Relaxed surfaces of Cs2RbYH6 (Fm-3m)

Miller indices refer to the conventional cell with roughly a = 9.9 Å. A slab's termination, or an adsorbate's site, needn't be the most stable one. Unless it was free, the lattice is the bulk crystal's, which may come from another functional.

A (110) slab (6 Cs, 18 H, 3 Rb and 3 Y atoms), relaxed in r2SCAN:
30
Lattice="6.943 0 0 0 9.8189 0 0 0 26.387" pbc="T T F"
H 1.811 0 8.558
H 5.133 0 8.558
Y 0 0 9.67
Rb 0 4.909 9.776
Cs 3.472 2.098 9.899
H 0 2.186 9.878
H 0 7.633 9.878
Cs 3.472 7.721 9.899
H 1.429 0 11.349
H 5.514 0 11.349
H 1.97 4.909 11.614
H 4.973 4.909 11.614
Rb 3.472 0 13.194
Cs 0 2.314 13.194
H 3.472 2.739 13.194
Y 3.472 4.909 13.194
H 3.472 7.08 13.194
Cs 0 7.505 13.194
H 1.97 4.909 14.773
H 4.973 4.909 14.773
H 1.429 0 15.039
H 5.514 0 15.039
Cs 3.472 2.098 16.488
H 0 2.186 16.509
H 0 7.633 16.509
Cs 3.472 7.721 16.488
Rb 0 4.909 16.611
Y 0 0 16.717
H 1.811 0 17.829
H 5.133 0 17.829

A (111) slab (12 Cs, 36 H, 6 Rb and 6 Y atoms), relaxed in r2SCAN:
60
Lattice="6.943 0 0 0 12.0257 0 0 0 33.3869" pbc="T T F"
Rb 0 3.962 8.234
H 1.934 4.944 9.667
H 5.009 4.944 9.667
H 0 1.865 9.796
H 3.472 7.809 9.8
Cs 0 8.311 9.844
H 1.625 11.172 9.945
H 5.318 11.172 9.945
Cs 3.472 1.748 10.023
Y 3.472 5.94 10.857
Y 0 0.05 11.019
H 1.906 6.794 12.13
H 5.037 6.794 12.13
H 3.472 4.218 12.21
Cs 3.472 9.942 12.183
H 0 10.279 12.246
H 1.493 0.958 12.324
H 5.45 0.958 12.324
Cs 0 4.017 12.501
Rb 3.472 2 13.946
Rb 0 8.015 13.85
Cs 3.472 6.015 15.2
Cs 0 12.003 15.266
H 1.531 3.21 15.397
H 5.412 3.21 15.397
H 1.929 9.232 15.379
H 5.014 9.232 15.379
H 0 5.834 15.514
H 3.472 11.915 15.647
Y 0 4.009 16.693
Y 3.472 10.021 16.693
H 3.472 8.128 17.74
H 0 2.183 17.873
H 1.531 4.807 17.99
H 5.412 4.807 17.99
H 1.929 10.811 18.008
H 5.014 10.811 18.008
Cs 0 8.04 18.121
Cs 3.472 2.002 18.187
Rb 3.472 6.017 19.441
Rb 0 0.003 19.536
Cs 0 4.001 20.886
H 1.493 7.059 21.063
H 5.45 7.059 21.063
H 0 9.764 21.14
H 3.472 3.8 21.177
Cs 3.472 10.101 21.204
H 1.906 1.223 21.257
H 5.037 1.223 21.257
Y 0 7.967 22.367
Y 3.472 2.077 22.529
Cs 3.472 6.269 23.363
H 1.625 8.871 23.442
H 5.318 8.871 23.442
Cs 0 11.731 23.543
H 3.472 0.208 23.587
H 0 6.152 23.591
H 1.934 3.073 23.72
H 5.009 3.073 23.72
Rb 0 4.056 25.153

A (100) slab (6 Cs, 18 H, 3 Rb and 3 Y atoms), relaxed in r2SCAN:
30
Lattice="6.943 0 0 0 6.943 0 0 0 31.1084" pbc="T T F"
H 3.472 3.472 8.43
Cs 3.472 0 8.651
Y 3.472 3.472 10.602
Rb 0 0 10.723
H 2.037 1.83 10.725
H 4.906 1.83 10.725
H 2.037 5.113 10.725
H 4.906 5.113 10.725
H 3.472 3.472 12.782
Cs 3.472 0 13.131
Cs 0 3.472 13.101
H 0 0 13.388
Y 0 0 15.554
H 1.524 1.538 15.554
H 5.42 1.538 15.554
Rb 3.472 3.472 15.554
H 1.524 5.406 15.554
H 5.42 5.406 15.554
H 0 0 17.72
Cs 3.472 0 17.977
Cs 0 3.472 18.008
H 3.472 3.472 18.326
Rb 0 0 20.385
H 2.037 1.83 20.384
H 4.906 1.83 20.384
H 2.037 5.113 20.384
H 4.906 5.113 20.384
Y 3.472 3.472 20.507
Cs 3.472 0 22.458
H 3.472 3.472 22.678

A (210) slab (10 Cs, 30 H, 5 Rb and 5 Y atoms), relaxed in r2SCAN with the first 20 atoms held:
50
Lattice="9.8189 0 0 -4.9095 10.9779 0 0 0 28.0691" pbc="T T F"
H 4.909 10.009 12.066
Rb 0 4.391 12.323
H 2.743 4.391 12.323
Y 4.909 4.391 12.323
H 7.076 4.391 12.323
H 0 9.751 12.581
H 4.909 6.329 13.292
Cs 2.455 1.098 13.421
Cs 7.364 1.098 13.421
H 0 6.844 13.55
H 4.909 3.422 14.261
H -2.167 8.782 14.519
Y 0 8.782 14.519
H 2.167 8.782 14.519
Rb 4.909 8.782 14.519
H 0 3.164 14.777
H 0 10.72 15.488
Cs -2.455 5.489 15.617
Cs 2.455 5.489 15.617
H 0 0.258 15.746
H 0 1.484 8.501
Cs 2.196 3.395 9.357
Cs 7.623 3.395 9.357
H 4.909 8.919 9.487
H 0 5.628 9.792
Rb 0 10.911 10.131
Y -4.909 10.977 10.087
H 2.191 0.156 10.218
H 7.628 0.156 10.218
H 4.909 5.332 10.369
H 4.909 2.471 11.239
Cs -2.649 7.629 11.204
Cs 2.649 7.629 11.204
H 0 1.825 11.303
H 2.167 2.066 16.534
H 7.652 2.066 16.534
H 0 7.871 16.572
Y 0 2.244 16.738
Rb 4.909 2.318 16.767
H 4.909 7.513 16.9
H 0 4.306 17.385
H 4.909 4.955 17.53
Cs -2.744 9.995 17.618
Cs 2.744 9.995 17.618
H 0 0.993 18.474
Y 4.909 6.672 18.794
Rb 0 6.264 19.128
H 4.909 8.719 19.181
H -2.864 6.445 19.387
H 2.864 6.445 19.387
